Relaxed point defects in Na3Ca3AlP4 (P63mc)

Each is one defect in a periodic cell, named by the atoms that it adds and removes. Nearby atoms may have rearranged, and its site needn't be the most stable one. Unless it was free, the lattice is the bulk crystal's, which may come from another functional.

Fe in place of one Al atom (Al5Ca18FeNa18P24, charge +2, atomic moments summing to 2.6 μB), relaxed in r2SCAN:
66
Lattice="9.1582 0 -7.0246 -4.5791 7.9313 -7.0246 4.5791 7.9313 7.0246" pbc="T T T"
Na 4.6 5.798 -10.566
Na 6.458 8.992 -10.554
Na 2.738 9.008 -10.514
P 1.945 6.403 -9.865
P 7.226 6.402 -9.841
P 4.624 11.068 -9.753
Ca 6.519 3.775 -8.251
Ca -0.008 8.333 -8.231
Ca 7.233 11.655 -8.213
Na 6.429 6.868 -7.111
Na 2.72 6.858 -7.04
Na 4.577 10.059 -6.932
Na 7.325 14.793 -6.937
P 4.559 13.257 -6.773
P 0.001 5.285 -6.699
P 9.159 5.281 -6.656
P 6.547 1.527 -6.303
P 4.61 4.914 -6.289
P 7.211 9.427 -6.29
P -1.953 9.458 -6.307
P 1.942 9.464 -6.32
P 9.152 12.8 -6.325
Al 4.594 2.667 -5.576
Al -0.01 10.567 -5.577
Al 9.168 10.559 -5.573
Ca 7.219 4.164 -4.756
Ca 9.143 7.54 -4.779
Ca 1.928 4.182 -4.739
Ca 0 7.501 -4.74
Ca 2.579 12.086 -4.681
Ca 6.567 12.061 -4.684
Na 4.577 5.775 -3.5
Na 2.727 8.98 -3.538
Na 6.455 9.01 -3.464
P 4.633 2.651 -3.156
P 9.137 10.546 -3.151
P -0.006 10.596 -3.156
P 0 3.044 -2.813
P 1.94 6.401 -2.812
P 4.568 10.981 -2.843
P 2.635 14.355 -2.834
P 10.95 6.312 -2.73
P 7.322 6.377 -2.684
Al 0.003 5.281 -2.059
Al 4.576 13.221 -2.091
Fe 9.132 5.258 -2.008
Ca 2.641 3.754 -1.236
Ca 6.485 3.753 -1.175
Ca 0.012 8.327 -1.235
Ca 9.155 8.349 -1.171
Ca 1.948 11.684 -1.205
Ca 7.225 11.715 -1.199
Na 0.01 2.131 -0.074
Na 2.717 6.853 -0.068
Na 4.58 10.084 -0.017
Na 1.866 14.787 -0.013
Na 6.402 6.889 0.107
P 4.564 4.899 0.733
P 1.949 9.424 0.734
P 7.228 9.478 0.715
Ca 1.947 4.138 2.247
Ca 9.165 7.595 2.338
Ca 2.667 12.099 2.291
Na 2.678 9.023 3.531
Na 6.399 9.009 3.476
Na 4.557 5.748 3.558

C in place of one P atom (Al6CCa18Na18P23, charge -1), loosely relaxed in r2SCAN:
66
Lattice="9.1582 0 -7.0246 -4.5791 7.9313 -7.0246 4.5791 7.9313 7.0246" pbc="T T T"
Na 4.577 5.762 -10.552
Na 2.699 9.034 -10.601
Na 6.443 9.011 -10.537
P 1.937 6.405 -9.836
P 7.234 6.415 -9.83
P 4.566 10.975 -9.826
Ca 6.549 3.77 -8.198
Ca -0.001 8.329 -8.236
Ca 7.093 11.755 -8.235
Na 6.423 6.87 -7.052
Na 9.155 2.202 -6.984
Na 2.704 6.845 -7.044
Na -2.72 6.855 -7.01
Na 4.576 10.065 -7.034
P 9.151 5.295 -6.656
P 4.566 13.206 -6.682
P 0.03 5.295 -6.631
P 6.526 1.508 -6.331
P 4.579 4.887 -6.299
P 1.935 9.448 -6.298
P -1.937 9.464 -6.316
P 7.201 9.455 -6.279
P 9.138 12.811 -6.308
Al 4.607 2.63 -5.563
Al -0.004 10.596 -5.555
Al 9.16 10.561 -5.546
Ca 2.014 4.197 -4.691
Ca 0.024 7.542 -4.706
Ca 6.505 12.048 -4.714
Ca 2.643 12.137 -4.741
Ca 7.193 4.354 -4.591
Ca 8.974 7.447 -4.587
Na 2.689 9.032 -3.504
Na 4.782 5.89 -3.404
Na 6.447 8.797 -3.397
P 4.567 2.639 -3.137
P -0.034 10.584 -3.13
P 9.177 10.58 -3.122
C 7.399 6.295 -2.944
P 0.014 3.053 -2.806
P 1.983 6.421 -2.776
P 11.091 6.406 -2.807
P 4.586 10.957 -2.792
P 2.644 14.33 -2.771
Al 8.962 5.396 -2.174
Al 0.025 5.298 -2.046
Al 4.593 13.202 -2.032
Ca 6.564 3.73 -1.217
Ca 2.661 3.779 -1.199
Ca -0.004 8.347 -1.159
Ca 9.216 8.314 -1.222
Ca 1.903 11.712 -1.213
Ca 7.234 11.667 -1.203
Na 6.516 6.818 -0.385
Na 11.881 6.856 -0.011
Na 4.589 10.098 0.018
Na 2.671 6.852 0.1
P 4.62 4.903 0.69
P 7.239 9.421 0.692
P 1.949 9.495 0.69
Ca 1.901 4.177 2.327
Ca 9.134 7.492 2.271
Ca 2.654 12.097 2.307
Na 4.575 5.79 3.493
Na 2.679 9.002 3.459
Na 6.442 9.002 3.488

C in place of one P atom (Al6CCa18Na18P23, charge +1, atomic moments summing to 0.9 μB), relaxed in r2SCAN:
66
Lattice="9.1582 0 -7.0246 -4.5791 7.9313 -7.0246 4.5791 7.9313 7.0246" pbc="T T T"
Na 4.57 5.778 -10.555
Na 2.708 8.993 -10.574
Na 6.441 9.01 -10.563
P 1.932 6.394 -9.846
P 7.216 6.41 -9.837
P 4.533 10.996 -9.827
Ca 6.524 3.778 -8.242
Ca -0.018 8.326 -8.24
Ca 7.187 11.705 -8.234
Na 6.414 6.876 -7.11
Na 2.711 6.839 -7.049
Na -2.729 6.86 -7.012
Na 4.577 10.04 -7.005
Na 7.324 14.797 -7.004
P 0.023 5.292 -6.661
P 4.488 13.262 -6.727
P 9.127 5.321 -6.633
P 6.552 1.546 -6.296
P 4.602 4.904 -6.278
P 1.931 9.423 -6.284
P 7.199 9.438 -6.28
P -1.947 9.466 -6.318
P 9.133 12.811 -6.298
Al 4.59 2.646 -5.573
Al -0.012 10.577 -5.576
Al 9.151 10.575 -5.556
Ca 1.976 4.213 -4.701
Ca 7.198 4.18 -4.725
Ca 0.01 7.522 -4.711
Ca 9.148 7.556 -4.721
Ca 2.617 12.116 -4.703
Ca 6.491 12.064 -4.716
Na 2.697 9.021 -3.506
Na 4.693 5.843 -3.426
Na 6.448 8.885 -3.446
P 4.612 2.689 -3.155
P -0.033 10.62 -3.159
P 9.124 10.512 -3.134
P 0.012 3.067 -2.787
C 7.438 6.263 -2.841
P 1.964 6.428 -2.766
P 11.055 6.441 -2.802
P 4.576 10.958 -2.802
P 2.63 14.343 -2.776
Al 9.093 5.322 -2.117
Al 4.579 13.205 -2.053
Al 0.006 5.308 -2.049
Ca 2.666 3.768 -1.227
Ca -0.005 8.366 -1.221
Ca 1.913 11.7 -1.206
Ca 7.221 11.68 -1.2
Ca 6.547 3.634 -1.148
Ca 9.284 8.38 -1.147
Na 6.484 6.833 -0.067
Na 0.009 2.177 -0.009
Na 2.697 6.859 0.026
Na 4.581 10.097 0.019
P 4.607 4.896 0.681
P 7.239 9.427 0.696
P 1.93 9.461 0.718
Ca 1.922 4.169 2.296
Ca 9.126 7.508 2.311
Ca 2.675 12.113 2.29
Na 4.566 5.805 3.495
Na 2.715 9.037 3.492
Na 6.415 9.012 3.492

C in place of one P atom (Al6CCa18Na18P23, charge +3), loosely relaxed in r2SCAN:
66
Lattice="9.1582 0 -7.0246 -4.5791 7.9313 -7.0246 4.5791 7.9313 7.0246" pbc="T T T"
Na 6.509 8.892 -10.712
Na 4.577 5.928 -10.559
Na 2.704 9.213 -10.424
P 7.224 6.414 -9.857
P 1.94 6.494 -9.832
P 4.933 10.767 -9.506
Ca 6.497 3.815 -8.326
Ca -0.06 8.365 -8.235
Ca 7.434 11.66 -8.153
Na 6.368 6.958 -7.197
Na -2.729 6.894 -7.065
Na 2.713 6.914 -7.067
P -0.03 5.305 -6.719
P 9.169 5.339 -6.644
P 4.42 13.353 -6.596
Na 4.579 10.15 -6.534
P 6.538 1.599 -6.257
P 4.595 4.959 -6.315
P 7.247 9.439 -6.267
P -1.987 9.505 -6.32
P 1.895 9.482 -6.329
P 9.176 12.864 -6.271
Al 4.526 2.705 -5.567
Al -0.045 10.594 -5.568
Al 9.173 10.625 -5.534
Ca 7.104 4.144 -4.987
Ca 9.34 7.643 -4.896
Ca 1.851 4.167 -4.752
Ca 0.025 7.51 -4.775
Ca 6.532 12.238 -4.705
Ca 2.537 12.113 -4.649
Na 4.412 5.694 -3.597
Na 2.696 9.025 -3.527
Na 6.52 9.206 -3.512
P 4.46 2.705 -3.154
P -0.012 10.636 -3.16
P 9.107 10.519 -3.128
P 4.563 11.03 -2.883
P 2.609 14.403 -2.856
P -0.043 3.075 -2.812
C 8.163 3.844 -2.843
P 1.908 6.435 -2.83
P 10.937 6.461 -2.782
Al -0.021 5.308 -2.062
Al 4.567 13.279 -2.109
Al 9.309 5.153 -1.834
Ca 0.008 8.349 -1.279
Ca 2.562 3.8 -1.218
Ca 1.985 11.743 -1.196
Ca 7.201 11.781 -1.219
Ca 6.359 3.74 -1.135
Ca 9.285 8.428 -1.095
Na -0.015 2.122 -0.11
Na 2.787 6.937 -0.145
Na 4.584 10.106 -0.088
Na 11.906 6.915 0.05
P 7.211 9.518 0.64
P 4.51 4.936 0.726
Na 6.406 6.926 0.714
P 1.946 9.49 0.687
Ca 1.984 4.256 2.24
Ca 2.651 12.149 2.267
Ca 9.208 7.649 2.376
Na 2.734 9.04 3.471
Na 6.44 9.086 3.526
Na 4.514 5.837 3.596

C in place of one P atom (Al6CCa18Na18P23, atomic moments summing to 0.4 μB), loosely relaxed in r2SCAN:
66
Lattice="9.1582 0 -7.0246 -4.5791 7.9313 -7.0246 4.5791 7.9313 7.0246" pbc="T T T"
Na 4.572 5.765 -10.556
Na 2.722 8.994 -10.61
Na 6.454 9.009 -10.56
P 1.933 6.392 -9.853
P 7.233 6.414 -9.836
P 4.573 10.97 -9.843
Ca 6.541 3.775 -8.203
Ca 0.001 8.319 -8.235
Ca 7.151 11.72 -8.247
Na 2.714 6.843 -7.051
Na 6.423 6.88 -7.089
Na -2.718 6.858 -7.017
Na 4.577 10.046 -7.037
P 4.485 13.257 -6.739
P 0.032 5.291 -6.644
P 9.122 5.315 -6.606
P 6.537 1.519 -6.327
P 4.595 4.903 -6.274
P 1.944 9.435 -6.304
P 7.199 9.449 -6.265
P -1.93 9.464 -6.323
P 9.134 12.812 -6.311
Al 4.602 2.636 -5.577
Al 0.006 10.583 -5.575
Al 9.161 10.572 -5.548
Ca 2.003 4.207 -4.694
Ca 0.03 7.53 -4.714
Ca 2.625 12.118 -4.729
Ca 6.498 12.059 -4.734
Ca 7.181 4.248 -4.626
Ca 9.06 7.515 -4.615
Na 2.708 9.012 -3.516
Na 4.755 5.867 -3.384
Na 6.473 8.849 -3.379
P 4.595 2.642 -3.152
P -0.015 10.59 -3.147
P 9.167 10.563 -3.124
P 0.023 3.069 -2.785
C 7.426 6.303 -2.846
P 1.978 6.419 -2.755
P 11.1 6.406 -2.823
P 4.588 10.956 -2.812
P 2.644 14.333 -2.785
Al 9.055 5.347 -2.172
Al 0.016 5.307 -2.024
Al 4.588 13.198 -2.045
Ca 6.571 3.69 -1.2
Ca 2.674 3.765 -1.221
Ca 9.236 8.325 -1.204
Ca 0.006 8.351 -1.166
Ca 1.914 11.71 -1.208
Ca 7.236 11.686 -1.199
Na 6.486 6.841 -0.212
Na 0.013 2.188 0.022
Na 11.9 6.861 -0.019
Na 4.588 10.11 0.01
Na 2.673 6.852 0.097
P 4.619 4.896 0.669
P 7.236 9.43 0.684
P 1.949 9.487 0.714
Ca 1.928 4.161 2.305
Ca 9.136 7.513 2.283
Ca 2.668 12.103 2.306
Na 4.576 5.787 3.482
Na 2.714 9.019 3.49
Na 6.44 9.008 3.491

C in place of one P atom (Al6CCa18Na18P23, charge +2, atomic moments summing to 0.4 μB), loosely relaxed in r2SCAN:
66
Lattice="9.1582 0 -7.0246 -4.5791 7.9313 -7.0246 4.5791 7.9313 7.0246" pbc="T T T"
Na 4.58 5.857 -10.564
Na 6.409 9.08 -10.565
Na 2.682 9.057 -10.49
P 7.211 6.448 -9.861
P 1.96 6.433 -9.79
Ca 6.511 3.801 -8.333
Ca -0.037 8.333 -8.193
Ca 7.328 11.712 -8.18
Na 6.4 6.903 -7.145
Na 2.713 6.881 -6.994
Na 4.562 10.17 -6.907
Na 7.353 14.825 -6.918
P -0.025 5.308 -6.684
P 9.198 5.361 -6.696
P 4.567 13.313 -6.515
P 6.545 1.563 -6.278
P 4.607 4.906 -6.309
P 7.201 9.438 -6.294
P -1.987 9.485 -6.284
P 1.91 9.479 -6.304
P 9.179 12.811 -6.282
Al 4.545 2.66 -5.55
Al -0.042 10.601 -5.564
Al 9.155 10.571 -5.552
Ca 7.191 4.085 -5.029
Ca 9.312 7.557 -4.807
Ca 1.893 4.173 -4.745
Ca -0.011 7.547 -4.74
Ca 2.607 12.047 -4.666
Ca 6.541 12.151 -4.674
Na 2.752 8.97 -3.566
Na 4.634 5.571 -3.517
Na 6.475 9.129 -3.532
P 4.476 2.58 -3.141
P 9.085 10.503 -3.138
P -0.038 10.618 -3.14
C 7.849 4.818 -2.887
P 1.967 6.402 -2.871
P -0.036 3.086 -2.822
P 8.965 3.303 -2.849
P 4.569 10.983 -2.807
P 2.622 14.347 -2.837
P 11.099 6.517 -2.714
Al 0.005 5.33 -2.092
Al 4.573 13.24 -2.07
Al 9.327 5.391 -1.78
Ca 6.41 3.717 -1.192
Ca 2.58 3.77 -1.206
Ca -0.001 8.344 -1.241
Ca 1.964 11.7 -1.2
Ca 7.199 11.739 -1.198
Ca 9.307 8.471 -1.09
Na 2.78 6.914 -0.166
Na -0.002 2.121 -0.1
Na 4.577 10.08 -0.023
Na 1.851 14.804 -0.017
Na 6.487 6.846 0.648
P 4.531 4.922 0.702
P 1.934 9.446 0.71
P 7.217 9.473 0.66
Ca 1.933 4.266 2.278
Ca 2.647 12.146 2.261
Ca 9.211 7.6 2.409
Na 2.766 9.039 3.462
Na 6.442 9.044 3.544
Na 4.56 5.779 3.557
